Relaxed structures from a DFT study of these cases:
- solid Hf(C14H18Si2)(NEt2)2 (C14H18Si2 has SMILES C[Si]1(C)c2ccc[c-]2[Si](C)(C)c2ccc[c-]21); molecular crystal, 4 formula units per primitive cell, hypothetical packing copied from the Zr analogue
- gaseous Hf(C14H18Si2)(NEt2)2 (C14H18Si2 has SMILES C[Si]1(C)c2ccc[c-]2[Si](C)(C)c2ccc[c-]21); 4 formula units per primitive cell, hypothetical packing copied from the Zr analogue

They can include metastable forms, forms that only their symmetry keeps from distorting, and reference structures, such as a clean host or a free molecule. Many lattices were held, and may come from another functional.

The crystal (HfSi2C22H38N2), relaxed in rev-vdW-DF2 with the lattice free:
{"group": "P2_1/c", "cell": {"a": 7.844, "b": 9.06, "c": 32.165, "beta": 93.76}, "sites": [["C", "4e", 0.0035, 0.1182, 0.2066], ["C", "4e", 0.0642, 0.1455, 0.3236], ["C", "4e", 0.0854, 0.2105, 0.8046], ["C", "4e", 0.1011, 0.0808, 0.6217], ["C", "4e", 0.1237, 0.2319, 0.5083], ["C", "4e", 0.1314, 0.504, 0.6142], ["C", "4e", 0.1347, 0.1285, 0.4708], ["C", "4e", 0.1375, 0.5825, 0.5762], ["C", "4e", 0.162, 0.6034, 0.6481], ["C", "4e", 0.1743, 0.7319, 0.5865], ["C", "4e", 0.1895, 0.7488, 0.6306], ["C", "4e", 0.2274, 0.101, 0.3415], ["C", "4e", 0.2303, 0.6202, 0.4256], ["C", "4e", 0.2605, 0.1718, 0.8119], ["C", "4e", 0.2678, 0.5985, 0.7445], ["C", "4e", 0.3021, 0.5112, 0.2019], ["C", "4e", 0.3297, 0.5983, 0.4677], ["C", "4e", 0.3479, 0.2136, 0.3349], ["C", "4e", 0.4001, 0.1868, 0.4415], ["C", "4e", 0.4392, 0.5413, 0.379], ["C", "4e", 0.4484, 0.6726, 0.3491], ["C", "4e", 0.4755, 0.032, 0.4357], ["H", "4e", 0.0058, 0.0876, 0.4615], ["H", "4e", 0.0078, 0.0487, 0.5962], ["H", "4e", 0.046, 0.1737, 0.6384], ["H", "4e", 0.0487, 0.1691, 0.9993], ["H", "4e", 0.0617, 0.1765, 0.5338], ["H", "4e", 0.0652, 0.6293, 0.2648], ["H", "4e", 0.0849, 0.644, 0.3205], ["H", "4e", 0.0936, 0.6172, 0.4309], ["H", "4e", 0.1052, 0.1133, 0.117], ["H", "4e", 0.1074, 0.2004, 0.2087], ["H", "4e", 0.1216, 0.5363, 0.545], ["H", "4e", 0.1888, 0.6801, 0.064], ["H", "4e", 0.2072, 0.0284, 0.4814], ["H", "4e", 0.2157, 0.6158, 0.7751], ["H", "4e", 0.2185, 0.1201, 0.6082], ["H", "4e", 0.2446, 0.0799, 0.719], ["H", "4e", 0.2515, 0.2319, 0.0206], ["H", "4e", 0.2526, 0.5011, 0.8586], ["H", "4e", 0.2548, 0.7336, 0.4141], ["H", "4e", 0.2927, 0.6828, 0.4902], ["H", "4e", 0.3025, 0.0115, 0.9804], ["H", "4e", 0.3181, 0.069, 0.8023], ["H", "4e", 0.3403, 0.5975, 0.2247], ["H", "4e", 0.3439, 0.0042, 0.2467], ["H", "4e", 0.3558, 0.6894, 0.7386], ["H", "4e", 0.3691, 0.655, 0.3199], ["H", "4e", 0.3913, 0.5263, 0.051], ["H", "4e", 0.4036, 0.5535, 0.9515], ["H", "4e", 0.4056, 0.7239, 0.8631], ["H", "4e", 0.4184, 0.1893, 0.1591], ["H", "4e", 0.4191, 0.0314, 0.689], ["H", "4e", 0.4409, 0.2267, 0.4733], ["H", "4e", 0.4591, 0.2353, 0.9203], ["H", "4e", 0.4687, 0.0617, 0.094], ["H", "4e", 0.4688, 0.6068, 0.4654], ["H", "4e", 0.4756, 0.002, 0.4025], ["H", "4e", 0.4832, 0.2125, 0.3452], ["H", "4e", 0.4892, 0.0569, 0.8639], ["Hf", "4e", 0.1214, 0.1808, 0.8833], ["N", "4e", 0.2125, 0.1956, 0.4353], ["N", "4e", 0.2692, 0.5103, 0.3938], ["Si", "4e", 0.0936, 0.5722, 0.7023], ["Si", "4e", 0.1445, 0.5752, 0.1592]]}

A free molecule (22 C, 38 H, 1 Hf, 2 N and 2 Si atoms), relaxed in rev-vdW-DF2:
65
pbc="F F F"
H -1.263 -3.274 -3.776
H -2.482 -2.903 -2.535
H -0.818 -3.303 -2.047
H -4.154 1.211 -2.354
H -2.94 0.715 -3.547
H -2.526 1.929 -2.316
H -2.934 -3.716 1.246
H -2.455 -2.661 -0.116
H -3.716 -2.133 1.027
H -3.036 0.972 4.12
H -1.272 0.997 3.868
H -2.099 -0.534 4.221
H 0.023 -1.227 -3.19
H -1.598 -0.832 -3.712
H -2.827 0.223 -0.496
H -3.32 -0.985 -1.667
H -1.947 -2.148 2.877
H -0.748 -2.626 1.687
H -3.417 -0.258 2.044
H -2.491 1.188 1.69
H 2.679 0.234 -3.908
H 2.13 1.922 -3.895
H 0.993 0.619 -3.474
H 4.47 2.457 -0.606
H 4.325 2.679 -2.359
H 5.058 1.19 -1.714
H 4.785 1.482 1.185
H 4.656 1.151 2.922
H 4.164 2.739 2.285
H 2.423 0.003 4.171
H 0.754 0.149 3.556
H 1.612 1.583 4.183
H -2.004 2.651 0.047
H 0.593 -3.312 -0.11
H -0.384 2.376 -2.085
H 1.554 -1.902 -2.18
H -0.518 2.266 2.268
H 1.267 -2.013 2.16
N -1.243 -0.553 -1.643
N -1.402 -0.618 1.507
C -1.421 -2.779 -2.804
C -3.082 0.997 -2.493
C -2.759 -2.671 0.94
C -2.189 0.42 3.68
C -1.03 -1.298 -2.882
C -2.643 -0.114 -1.53
C -1.666 -2.037 1.811
C -2.417 0.206 2.178
C 2.035 0.954 -3.378
C 4.263 1.935 -1.548
C 4.167 1.658 2.074
C 1.732 0.651 3.608
C -0.939 2.426 0.077
C 1.152 -2.381 -0.042
C -0.082 2.306 -1.042
C 1.664 -1.632 -1.133
C -0.148 2.24 1.245
C 1.522 -1.705 1.147
C 1.238 2.015 -0.589
C 2.339 -0.478 -0.642
C 1.198 1.987 0.867
C 2.247 -0.526 0.808
Si 2.562 1.137 -1.585
Si 2.418 0.994 1.897
Hf -0.054 -0.044 0.002

A free molecule (22 C, 38 H, 1 Hf, 2 N and 2 Si atoms), relaxed in rev-vdW-DF2:
65
pbc="F F F"
H 3.686 0.065 3.592
H 2.327 -1.065 3.79
H 2.008 0.63 3.353
H 3.251 -3.251 0.831
H 2.06 -3.313 -0.487
H 1.938 -4.441 0.885
H -1.32 -2.214 3.553
H -1.494 -0.783 4.594
H -0.098 -0.92 3.484
H -4.379 -2.79 0.319
H -3.951 -1.252 -0.476
H -4.399 -1.271 1.242
H 3.196 0.29 1.158
H 3.555 -1.366 1.588
H 0.23 -2.654 1.111
H 1.365 -2.637 2.447
H -3.049 -0.542 2.688
H -1.789 0.679 2.607
H -2.361 -2.739 1.708
H -1.905 -2.617 0.019
H 3.546 0.205 -0.963
H 4.143 1.862 -1.246
H 4.054 0.709 -2.594
H 2.054 2.398 -4.453
H 2.821 3.519 -3.302
H 1.062 3.556 -3.527
H -0.815 2.889 -4.179
H -1.738 4.061 -3.201
H -2.585 2.802 -4.132
H -3.914 2.557 -1.27
H -3.475 0.981 -0.554
H -4.032 1.078 -2.246
H -0.201 -2.987 -1.463
H 0.114 2.012 2.701
H 2.046 -1.569 -1.88
H 2.294 2.034 1.137
H -2.303 -1.338 -1.86
H -2.052 2.224 1.105
N 1.525 -0.996 1.111
N -1.633 -0.838 1.133
C 2.696 -0.215 3.195
C 2.186 -3.406 0.601
C -1.173 -1.124 3.596
C -3.862 -1.826 0.458
C 2.79 -0.572 1.707
C 1.28 -2.426 1.359
C -1.966 -0.399 2.501
C -2.392 -2.059 0.831
C 3.544 1.042 -1.675
C 1.932 2.89 -3.475
C -1.689 3.01 -3.526
C -3.434 1.585 -1.472
C -0.151 -1.935 -1.743
C 0.119 2.091 1.616
C 1.03 -1.194 -1.986
C 1.268 2.104 0.785
C -1.255 -1.068 -1.968
C -1.014 2.22 0.775
C 0.679 0.144 -2.335
C 0.867 2.222 -0.575
C -0.775 0.217 -2.335
C -0.586 2.296 -0.583
Si 1.809 1.628 -2.088
Si -1.669 1.839 -2.055
Hf -0.011 -0.035 0.066
